Relaxed structures from a DFT study of an O vacancy near the interface of amorphous HfO2 on amorphous InGaZnO4

They can include metastable forms and reference structures, such as a clean host or a free molecule. Learned potentials proposed many of the starting structures, and made any amorphous part.

A periodic cell (Ga20Hf40In20O159Zn20, charge +1, net moment 1 μB), relaxed in r2SCAN:
259
Lattice="11 0 0 0 11 0 0 0 26.3517" pbc="T T T"
O 7.817 1.083 0.039
O 5.987 8.495 0.126
In 1.631 9.404 0.282
O 4.346 5.797 0.441
O 5.034 0.176 0.493
Ga 0.852 4.415 0.736
O 3.358 8.367 0.713
In 9.457 2.267 0.819
Zn 5.1 2.107 0.939
O 10.344 5.704 0.879
O 0.145 8.056 1.17
O 7.647 9.834 1.512
O 7.175 5.635 1.637
Zn 6.918 7.707 1.684
In 1.877 1.126 1.905
In 9.663 9.566 1.91
In 4.685 9.693 1.884
Zn 7.178 0.692 1.953
O 0.735 2.916 2.023
O 1.79 5.49 1.995
O 0.671 10.419 1.96
O 3.612 2.266 2.242
O 6.54 2.61 2.181
Ga 8.974 5.662 2.241
In 3.589 6.692 2.202
O 8.731 7.578 2.427
O 9.209 3.814 2.561
Zn 6.008 4.391 2.56
Ga 0.623 6.879 2.553
O 9.071 1.091 2.699
O 5.257 7.874 2.848
Zn 2.863 3.896 2.932
O 3.116 10.612 3.049
O 1.921 7.967 3.24
O 5.874 0.008 3.275
O 4.462 5 3.401
Zn 7.994 2.681 3.595
O 10.405 6.025 3.678
Ga 1.479 9.729 3.742
Zn 4.303 1.136 3.763
In 10.994 3.913 3.821
O 10.224 9.425 4.051
O 1.071 0.599 4.401
In 9.98 0.545 4.537
O 1.872 4.061 4.601
O 7.589 5.992 4.583
In 8.994 7.67 4.613
In 5.659 7.062 4.77
Ga 6.679 10.362 4.805
O 6.856 3.164 5.027
O 3.562 6.666 5.046
O 7.107 8.624 5.022
O 10.066 2.655 5.215
O 3.794 2.216 5.417
O 8.102 0.365 5.533
In 3.59 4.58 5.663
O 1.861 9.415 5.68
O 5.271 0.024 5.817
Ga 7.235 4.725 5.874
Zn 5.623 2.034 6.04
In 2.339 0.715 6.09
Ga 2.934 7.925 6.164
O 5.562 5.403 6.362
O 9.838 7.47 6.55
O 4.693 8.312 6.785
Zn 0.393 8.556 6.893
Ga 10.579 2.977 6.951
Ga 4.934 10.04 7.328
Ga 7.954 0.687 7.383
O 8.335 4.757 7.368
O 0.979 1.721 7.489
O 0.053 4.676 7.466
O 1.842 7.342 7.5
Ga 9.706 5.993 7.623
O 6.648 2.043 7.669
O 3.131 4.353 7.75
Zn 5.532 6.795 7.755
O 3.279 10.756 7.813
O 9.336 2.058 7.992
Zn 1.671 5.588 8.22
O 9.085 10.449 8.172
O 6.426 10.468 8.304
Zn 2.24 2.787 8.574
O 7.236 7.146 8.635
O 0.612 9.46 8.687
In 7.817 3.353 8.941
In 10.714 0.58 8.99
In 7.836 9.041 9.124
Zn 5.591 1.212 9.234
Ga 2.393 9.908 9.234
O 4.081 2.513 9.317
O 4.53 6.252 9.326
O 10.265 6.607 9.357
Ga 4.373 4.367 9.525
O 3.728 8.823 9.9
O 6.238 4.407 10.037
Ga 10.962 8.271 10.03
O 2.112 5.668 10.148
O 1.688 0.253 10.254
O 7.107 1.811 10.342
O 1.5 2.84 10.43
Ga 3.186 7.12 10.539
O 8.965 3.901 10.602
In 6.41 6.589 10.551
O 9.377 8.996 10.644
O 4.765 0.382 10.791
Ga 9.662 5.589 10.819
O 9.973 1.066 10.871
O 6.565 8.841 10.88
In 3.176 1.662 11.14
O 1.457 8.132 11.117
Ga 4.92 9.633 11.161
Ga 1.744 4.357 11.439
In 8.089 0.425 11.483
O 3.723 4.027 11.529
O 8.241 6.421 11.613
Zn 6.778 3.243 11.72
Zn 0.566 0.295 11.852
O 0.001 4.943 11.897
O 4.614 6.795 11.867
In 9.806 2.962 12.343
In 8.824 8.423 12.659
Ga 4.48 5.184 12.752
O 10.949 9.72 12.789
O 4.43 9.403 12.885
O 7.903 2.039 12.959
Ga 1.051 8.213 13.011
O 2.662 0.885 13.056
O 6.178 4.462 13.096
O 8.014 10.387 13.228
O 10.936 1.536 13.327
O 10.481 7.2 13.297
O 1.617 3.835 13.361
O 2.051 6.608 13.423
Zn 7.823 5.684 13.583
Zn 5.696 8.229 13.612
O 7.376 7.549 13.825
O 9.462 4.442 13.916
Hf 0.326 5.479 14.046
Zn 3.323 10.284 14.145
Zn 10.392 10.744 14.237
Hf 1.683 2.109 14.364
O 4.224 5.426 14.577
O 1.903 8.81 14.688
Hf 7.577 0.93 14.772
O 5.831 2.229 15.132
Hf 3.006 7.044 15.235
O 4.746 8.089 15.342
Hf 5.634 4.2 15.366
O 7.33 5.149 15.534
O 0.856 0.294 15.564
O 9.125 10.937 15.619
O 3.14 2.633 15.743
O 8.685 2.377 15.767
O 0.412 2.858 15.776
O 1.731 5.489 15.836
O 10.288 5.968 15.795
O 6.195 10.805 15.794
O 3.501 10.676 16.022
Hf 9.127 4.333 16.122
Hf 4.624 1.233 16.521
Hf 10.296 1.303 16.712
Hf 1.288 9.654 16.728
Hf 5.792 9.039 16.795
O 7.476 8.061 16.93
O 2.358 7.782 17.087
O 10.77 8.22 17.1
Hf 1.847 3.404 17.323
O 5.395 4.342 17.317
Hf 0.577 6.355 17.385
O 10.839 4.259 17.592
O 8.268 4.683 17.915
O 10.502 10.584 17.868
O 5.042 7.42 17.952
O 5.874 1.502 18.06
Hf 9.022 8.786 18.113
O 3.463 2.321 18.238
Hf 6.703 6.134 18.183
O 1.029 1.85 18.271
O 2.28 10.219 18.307
O 9.328 1.976 18.355
O 2.074 5.148 18.52
O 5.08 9.945 18.536
O 7.935 10.404 18.609
Hf 3.523 8.494 19.021
Hf 5.19 3.248 19.145
O 8.091 7.221 19.192
Hf 9.772 3.823 19.282
O 10.565 6.108 19.264
Hf 2.524 0.846 19.605
Hf 9.598 0.422 19.661
O 5.8 5.319 19.72
O 1.646 7.783 19.678
Hf 6.271 0.268 19.765
O 9.953 8.903 19.973
O 6.807 2.543 20.166
O 4.513 1.288 20.343
Hf 1.352 5.767 20.338
O 8.59 4.826 20.523
O 0.483 0.209 20.555
O 0.413 4.008 20.641
O 2.95 9.957 20.598
O 4.227 7.62 20.679
O 9.638 2.238 20.791
O 4.12 3.851 20.777
Hf 9.237 6.745 20.882
O 8.052 0.211 20.958
Hf 0.774 9.144 21.012
O 2.223 2.013 21.29
O 5.942 9.937 21.453
Hf 4.627 5.732 21.596
Hf 7.507 3.568 21.733
O 0.138 7.032 21.719
Hf 0.347 2.244 21.85
O 7.874 7.854 21.851
O 2.504 5.937 21.969
Hf 4.064 2.346 22.295
O 6.468 5.221 22.29
Hf 4.139 9.253 22.252
Hf 7.854 9.805 22.401
O 2.036 8.713 22.587
O 10.042 9.589 22.553
O 3.99 0.252 22.824
O 6.095 2.434 22.843
O 8.923 5.665 22.847
O 5.047 7.42 23.096
O 4.1 4.309 23.21
O 8.621 2.935 23.298
O 0.572 0.849 23.443
Hf 1.508 6.981 23.427
O 0.344 3.43 23.489
Hf 7.206 6.754 23.524
O 8.457 0.112 24.016
O 7.193 8.773 24.113
O 3.157 2.122 24.254
Hf 9.658 4.454 24.322
Hf 10.356 10.453 24.356
O 3.895 9.305 24.506
O 6.055 0.325 24.589
Hf 7.182 2.056 24.592
O 0.063 6.064 24.575
O 2.929 6.39 24.697
Hf 4.054 0.275 24.863
O 5.85 5.884 24.88
O 0.588 8.678 24.905
Hf 1.151 2.124 24.991
Hf 3.982 4.426 25.176
O 8.461 6.386 25.243
Hf 4.551 7.487 25.325
O 5.497 3.064 25.639
O 8.216 3.633 25.656
Hf 7.258 10.04 25.765
O 10.717 0.881 25.905
O 10.737 3.439 25.922
Hf 10.142 7.316 25.853
O 9.266 9.264 25.874
O 2.249 3.736 26.03
O 2.305 0.442 26.146
Zn 6.995 5.046 26.178

A periodic cell (Ga20Hf40In20O159Zn20), relaxed in r2SCAN:
259
Lattice="11 0 0 0 11 0 0 0 26.3517" pbc="T T T"
O 7.895 1.097 0.055
O 6.066 8.456 0.131
In 1.712 9.383 0.286
O 4.385 5.774 0.445
O 5.189 0.13 0.477
Ga 0.882 4.402 0.7
O 3.451 8.348 0.675
In 9.551 2.218 0.884
O 10.403 5.682 0.876
Zn 5.241 2.07 0.977
O 0.185 8.055 1.147
Zn 6.971 7.577 1.633
O 7.659 9.855 1.553
O 7.204 5.519 1.655
In 4.832 9.642 1.859
In 9.711 9.615 1.907
In 1.903 1.104 1.979
O 0.764 2.892 1.97
O 1.842 5.431 1.978
O 0.771 10.364 1.96
Zn 7.282 0.672 2.067
O 3.681 2.212 2.195
Ga 9.014 5.61 2.22
In 3.651 6.658 2.212
O 6.657 2.507 2.297
O 8.782 7.533 2.332
Ga 0.676 6.854 2.487
O 9.257 3.768 2.58
O 9.264 0.99 2.714
Zn 2.949 3.849 2.849
Zn 6.186 4.28 2.785
O 5.346 7.819 2.828
O 3.241 10.532 2.946
O 2.037 7.907 3.091
O 4.535 4.914 3.43
O 5.869 10.966 3.401
O 10.475 6.024 3.651
Ga 1.677 9.684 3.679
Zn 4.26 1.069 3.77
Zn 8.211 2.528 3.785
In 0.099 3.925 3.76
O 10.267 9.386 3.984
O 1.297 0.724 4.257
O 1.971 4.003 4.538
O 7.662 6.039 4.514
In 9.098 7.673 4.543
In 10.241 0.449 4.667
In 5.726 7.192 4.798
Ga 6.853 10.403 4.822
O 6.884 3.24 5.031
O 3.623 6.703 4.997
O 7.245 8.665 5.004
O 10.049 2.794 5.162
O 8.217 0.611 5.312
O 3.828 2.087 5.373
In 3.687 4.641 5.535
O 1.909 9.279 5.485
Ga 7.287 4.822 5.824
Zn 5.553 2.18 6.067
Ga 2.928 7.912 6.149
O 5.933 0.093 6.292
In 1.992 1.137 6.328
O 5.672 5.54 6.331
O 9.897 7.643 6.51
O 0.015 10.988 6.622
O 4.749 8.387 6.664
Zn 0.395 8.943 6.773
Ga 10.056 3.448 6.859
Ga 7.743 0.887 7.125
O 8.52 4.759 7.254
O 0.076 4.86 7.398
Ga 4.858 10.076 7.402
O 1.848 7.447 7.547
O 3.287 4.464 7.569
Ga 9.789 6.229 7.616
O 3.129 10.642 7.614
O 6.506 2.185 7.735
Zn 5.532 6.904 7.736
O 9.199 2.155 7.836
Zn 1.776 5.592 8.079
O 8.486 10.577 8.171
In 10.393 0.439 8.568
O 7.235 7.152 8.656
O 0.528 9.52 8.835
Zn 1.978 2.135 8.935
In 7.728 3.413 8.989
O 5.761 10.321 8.965
In 7.545 9.095 9.242
Ga 2.357 9.917 9.153
Ga 4.168 4.45 9.258
O 4.52 6.37 9.267
Zn 5.477 1.282 9.404
O 10.22 6.7 9.371
O 3.918 2.573 9.466
O 6.074 4.401 10.008
O 3.613 8.839 9.96
O 2.387 5.351 10.084
Ga 10.876 8.347 10.115
O 2.092 0.367 10.22
O 7.119 1.883 10.327
O 10.03 0.965 10.524
O 9.051 3.931 10.519
Ga 3.131 7.085 10.517
In 6.311 6.516 10.562
O 9.231 9.035 10.642
O 1.358 2.687 10.786
Ga 9.635 5.651 10.785
O 1.377 7.862 11.079
O 6.444 8.689 11.053
Ga 4.867 9.742 11.089
O 5.007 0.564 11.252
In 8.227 0.515 11.382
In 3.332 1.754 11.454
Zn 0.651 0.55 11.567
Ga 1.695 4.311 11.559
O 8.169 6.368 11.616
Zn 6.64 3.19 11.754
O 0.006 5.124 11.88
O 4.515 6.68 11.872
O 3.514 3.84 12.035
In 9.813 3.122 12.377
In 8.577 8.376 12.589
O 0.246 9.889 12.555
O 4.199 9.329 12.777
O 7.907 2.078 12.897
Ga 4.412 5.152 12.869
Ga 1.051 8.273 12.962
O 6.144 4.45 13.124
O 7.998 10.411 13.071
O 10.807 1.528 13.201
O 2.631 0.958 13.259
O 10.39 7.399 13.323
O 2.008 6.648 13.446
O 1.26 3.866 13.533
Zn 5.494 8.165 13.473
Zn 7.755 5.688 13.654
O 7.189 7.522 13.827
O 9.408 4.512 13.938
Zn 10.323 10.691 13.978
Hf 0.241 5.634 14.085
Zn 3.273 10.284 14.131
Hf 1.475 2.092 14.437
Hf 7.443 0.913 14.65
O 4.238 5.463 14.695
O 1.838 8.818 14.728
O 5.676 2.219 15.086
Hf 2.977 7.091 15.261
O 4.707 8.155 15.32
Hf 5.655 4.197 15.398
O 9.015 10.853 15.397
O 0.703 0.289 15.511
O 7.354 5.123 15.604
O 8.467 2.317 15.721
O 6.106 10.793 15.739
O 2.922 2.589 15.823
O 1.657 5.589 15.826
O 0.142 2.784 15.902
O 10.208 5.972 15.859
O 3.369 10.691 16.032
Hf 9.181 4.241 16.169
Hf 4.533 1.224 16.526
Hf 10.049 1.154 16.575
Hf 1.312 9.703 16.71
Hf 5.828 9.004 16.765
O 7.513 8.03 16.926
O 2.387 7.823 17.126
O 10.79 8.235 17.114
O 5.4 4.295 17.34
Hf 1.775 3.349 17.443
Hf 0.581 6.38 17.415
O 10.878 4.319 17.637
O 10.493 10.588 17.823
O 8.306 4.63 17.938
O 5.082 7.393 17.924
O 5.861 1.469 18.034
Hf 9.041 8.751 18.135
O 3.476 2.278 18.25
Hf 6.743 6.102 18.17
O 9.344 1.982 18.29
O 2.266 10.257 18.334
O 2.104 5.136 18.541
O 5.106 9.921 18.507
O 1.035 1.959 18.606
O 7.968 10.402 18.559
Hf 3.547 8.498 19.012
Hf 5.212 3.212 19.149
O 8.114 7.191 19.205
Hf 9.825 3.791 19.298
O 10.593 6.128 19.305
Hf 9.673 0.428 19.634
Hf 6.314 0.253 19.737
Hf 2.557 0.844 19.668
O 5.847 5.292 19.718
O 1.675 7.781 19.692
O 9.983 8.92 19.976
O 6.846 2.515 20.153
O 4.56 1.281 20.362
Hf 1.389 5.773 20.36
O 8.639 4.798 20.537
O 0.518 0.173 20.6
O 3.001 9.936 20.608
O 0.429 4.039 20.711
O 4.27 7.604 20.658
O 9.703 2.21 20.751
O 4.163 3.838 20.789
O 8.112 0.184 20.915
Hf 9.268 6.719 20.91
Hf 0.801 9.129 21.035
O 2.268 2.003 21.368
O 5.987 9.94 21.439
Hf 4.675 5.732 21.595
Hf 7.523 3.564 21.724
O 0.172 7.039 21.744
Hf 0.383 2.252 21.871
O 7.912 7.859 21.859
O 2.55 5.941 21.982
Hf 4.12 2.344 22.318
O 6.518 5.228 22.293
Hf 4.191 9.245 22.253
Hf 7.904 9.808 22.398
O 2.084 8.708 22.604
O 10.074 9.575 22.578
O 4.036 0.246 22.839
O 6.157 2.438 22.866
O 8.968 5.686 22.858
O 5.096 7.413 23.086
O 8.71 2.931 23.238
O 4.154 4.307 23.215
Hf 1.547 6.981 23.446
O 0.614 0.844 23.463
O 0.412 3.424 23.512
Hf 7.251 6.764 23.553
O 8.516 0.154 24.008
O 7.243 8.801 24.12
O 3.249 2.129 24.292
Hf 9.707 4.454 24.32
Hf 10.401 10.448 24.378
O 3.974 9.297 24.501
O 6.119 0.345 24.579
Hf 7.311 2.03 24.571
O 0.102 6.062 24.595
O 2.972 6.38 24.701
Hf 4.122 0.266 24.875
O 5.891 5.88 24.887
O 0.624 8.677 24.909
Hf 1.212 2.095 25.014
Hf 4.023 4.402 25.181
O 8.491 6.403 25.257
Hf 4.591 7.471 25.33
O 8.256 3.644 25.592
O 5.579 3.104 25.709
Hf 7.278 10.065 25.799
O 10.8 0.839 25.937
O 10.757 3.396 25.917
Hf 10.162 7.325 25.863
O 9.296 9.294 25.903
O 2.276 3.738 26.005
O 2.388 0.423 26.149
Zn 6.915 4.905 26.21

A periodic cell (Ga20Hf40In20O159Zn20, charge +2), relaxed in HSE06:
259
Lattice="11 0 0 0 11 0 0 0 26.3517" pbc="T T T"
O 7.808 1.095 0.053
O 5.985 8.508 0.134
In 1.619 9.388 0.289
O 5.016 0.166 0.504
O 4.343 5.802 0.46
Ga 0.843 4.417 0.716
O 3.347 8.371 0.725
In 9.455 2.256 0.8
Zn 5.093 2.092 0.922
O 10.344 5.713 0.878
O 0.123 8.06 1.168
O 7.674 9.832 1.503
O 7.174 5.624 1.631
Zn 6.911 7.699 1.678
In 1.869 1.108 1.845
In 9.661 9.531 1.917
In 4.676 9.682 1.881
Zn 7.171 0.682 1.955
O 0.738 2.904 2.006
O 1.781 5.501 1.962
O 0.656 10.418 1.971
O 3.582 2.239 2.205
O 6.472 2.598 2.232
Ga 8.972 5.653 2.228
In 3.571 6.695 2.209
O 8.717 7.559 2.445
Zn 5.957 4.409 2.503
Ga 0.602 6.862 2.534
O 9.201 3.809 2.555
O 9.045 1.121 2.707
O 5.248 7.863 2.843
Zn 2.825 3.874 2.857
O 3.097 10.605 3.031
O 1.882 7.962 3.23
O 5.871 10.976 3.279
O 4.414 4.969 3.394
Zn 7.951 2.706 3.582
Zn 4.296 1.128 3.719
O 10.399 6.003 3.666
Ga 1.483 9.727 3.731
In 10.976 3.893 3.797
O 10.17 9.422 4.05
O 1.036 0.545 4.452
In 9.961 0.541 4.503
O 1.855 4.049 4.53
O 7.582 5.986 4.618
In 8.981 7.65 4.612
In 5.673 7.067 4.763
Ga 6.692 10.352 4.804
O 3.583 6.715 4.996
O 7.106 8.614 5.018
O 6.872 3.14 5.08
O 10.1 2.628 5.211
O 3.767 2.111 5.391
O 8.122 0.337 5.542
In 3.543 4.629 5.573
O 1.872 9.403 5.675
O 5.319 0.005 5.844
Ga 7.204 4.719 5.9
Zn 5.601 2.019 6.049
In 2.328 0.681 6.088
Ga 2.951 7.931 6.152
O 5.528 5.414 6.323
O 9.834 7.425 6.538
O 4.689 8.299 6.813
Ga 10.587 2.937 6.947
Zn 0.399 8.497 6.879
Ga 4.95 10.024 7.334
Ga 7.941 0.669 7.381
O 8.275 4.76 7.418
O 0.975 1.674 7.495
O 3.007 4.297 7.547
O 0.008 4.639 7.471
O 1.851 7.307 7.454
Ga 9.686 5.958 7.625
O 6.651 2.034 7.694
Zn 5.502 6.746 7.765
O 3.279 10.737 7.792
O 9.335 2.036 7.989
Zn 1.683 5.554 8.174
O 9.08 10.436 8.173
O 6.442 10.457 8.302
Zn 2.264 2.822 8.54
O 7.191 7.166 8.653
O 0.618 9.423 8.666
In 10.704 0.545 8.976
In 7.835 3.318 8.977
In 7.834 9.038 9.126
Zn 5.588 1.227 9.236
Ga 2.394 9.898 9.22
O 4.096 2.585 9.342
O 4.52 6.165 9.326
O 10.239 6.586 9.353
Ga 4.455 4.349 9.748
O 3.696 8.779 9.886
Ga 10.96 8.242 10.011
O 6.31 4.425 10.127
O 2.094 5.643 10.124
O 1.637 0.227 10.224
O 7.068 1.806 10.389
O 1.539 2.841 10.414
Ga 3.17 7.082 10.519
O 4.629 0.31 10.635
O 8.983 3.872 10.629
In 6.425 6.623 10.572
O 9.381 8.969 10.623
O 9.96 1.036 10.836
Ga 9.655 5.576 10.829
O 6.556 8.854 10.856
In 3.128 1.62 11.107
O 1.438 8.109 11.111
Ga 4.902 9.604 11.132
Ga 1.744 4.352 11.44
In 8.106 0.484 11.522
O 3.735 4.074 11.585
O 8.247 6.421 11.618
Zn 0.523 0.277 11.836
Zn 6.832 3.296 11.78
O 4.605 6.811 11.827
O 0.005 4.939 11.898
In 9.831 3.003 12.401
In 8.88 8.451 12.652
Ga 4.487 5.255 12.798
O 10.921 9.705 12.795
O 4.508 9.481 12.884
O 2.673 0.903 13.031
O 7.936 2.076 12.983
Ga 1.056 8.206 13.005
O 6.177 4.516 13.137
O 7.994 10.409 13.215
O 10.957 1.541 13.297
O 10.5 7.194 13.296
O 1.613 3.835 13.356
O 2.075 6.617 13.426
Zn 7.837 5.74 13.621
Zn 5.799 8.399 13.692
O 7.437 7.614 13.815
O 9.48 4.468 13.934
Hf 0.352 5.491 14.063
Zn 3.335 10.297 14.136
Zn 10.421 10.763 14.247
Hf 1.703 2.108 14.367
O 4.241 5.468 14.614
O 1.917 8.83 14.662
Hf 7.585 0.95 14.797
O 5.846 2.251 15.149
Hf 3.027 7.086 15.241
Hf 5.65 4.224 15.383
O 4.766 8.146 15.354
O 0.861 0.308 15.556
O 7.343 5.175 15.55
O 9.136 10.965 15.61
O 3.151 2.658 15.737
O 8.702 2.399 15.778
O 0.436 2.866 15.769
O 1.741 5.53 15.83
O 10.303 5.978 15.803
O 6.199 10.814 15.798
O 3.485 10.727 16.006
Hf 9.135 4.355 16.137
Hf 4.628 1.253 16.526
Hf 10.311 1.322 16.721
Hf 1.297 9.673 16.737
Hf 5.821 9.05 16.837
O 7.491 8.056 16.951
O 2.369 7.81 17.081
O 10.787 8.23 17.108
Hf 1.853 3.409 17.324
O 5.416 4.354 17.332
Hf 0.589 6.364 17.388
O 10.844 4.258 17.589
O 8.28 4.694 17.928
O 10.514 10.592 17.856
O 5.059 7.431 17.959
O 5.873 1.504 18.07
Hf 9.038 8.782 18.126
O 3.47 2.33 18.232
Hf 6.714 6.135 18.208
O 1.041 1.853 18.26
O 2.295 10.222 18.31
O 9.339 1.972 18.361
O 2.071 5.157 18.515
O 5.083 9.95 18.551
O 7.94 10.397 18.609
Hf 3.529 8.5 19.033
Hf 5.193 3.247 19.153
O 8.107 7.224 19.21
Hf 9.782 3.818 19.286
O 10.571 6.109 19.271
Hf 2.532 0.848 19.608
Hf 9.609 0.411 19.663
O 5.806 5.313 19.735
O 1.654 7.782 19.675
Hf 6.279 0.275 19.775
O 9.967 8.941 19.975
O 6.803 2.535 20.177
O 4.511 1.289 20.344
Hf 1.35 5.769 20.338
O 8.602 4.814 20.534
O 0.5 0.212 20.553
O 0.42 4.005 20.637
O 2.951 9.952 20.6
O 4.227 7.619 20.687
O 9.658 2.226 20.782
O 4.133 3.848 20.789
Hf 9.24 6.733 20.894
O 8.059 0.207 20.956
Hf 0.787 9.145 21.011
O 2.231 2.013 21.291
O 5.951 9.941 21.457
Hf 4.623 5.729 21.608
Hf 7.489 3.579 21.736
O 0.146 7.038 21.715
Hf 0.355 2.24 21.842
O 7.887 7.857 21.861
O 2.501 5.931 21.97
Hf 4.064 2.341 22.3
O 6.464 5.229 22.302
Hf 4.148 9.248 22.251
Hf 7.859 9.807 22.402
O 2.041 8.708 22.589
O 10.04 9.597 22.565
O 3.998 0.246 22.83
O 8.918 5.674 22.846
O 6.092 2.439 22.853
O 5.051 7.42 23.099
O 4.093 4.303 23.218
O 8.606 2.948 23.293
O 0.562 0.855 23.444
Hf 1.516 6.978 23.423
O 0.335 3.425 23.487
Hf 7.199 6.765 23.521
O 8.45 0.113 24.029
O 7.189 8.78 24.113
O 3.149 2.104 24.26
Hf 9.654 4.455 24.311
Hf 10.354 10.456 24.358
O 3.901 9.297 24.503
O 6.049 0.336 24.613
Hf 7.174 2.063 24.593
O 0.065 6.067 24.567
O 2.935 6.393 24.703
Hf 4.049 0.263 24.861
O 5.843 5.897 24.89
O 0.59 8.683 24.916
Hf 1.145 2.134 24.975
Hf 3.98 4.442 25.178
O 8.464 6.381 25.236
Hf 4.551 7.494 25.334
O 5.495 3.084 25.649
O 8.22 3.627 25.651
Hf 10.14 7.319 25.837
Hf 7.266 10.044 25.761
O 10.717 0.894 25.909
O 10.727 3.444 25.918
O 9.268 9.258 25.86
O 2.244 3.738 26.02
O 2.29 0.407 26.141
Zn 7.008 5.048 26.16
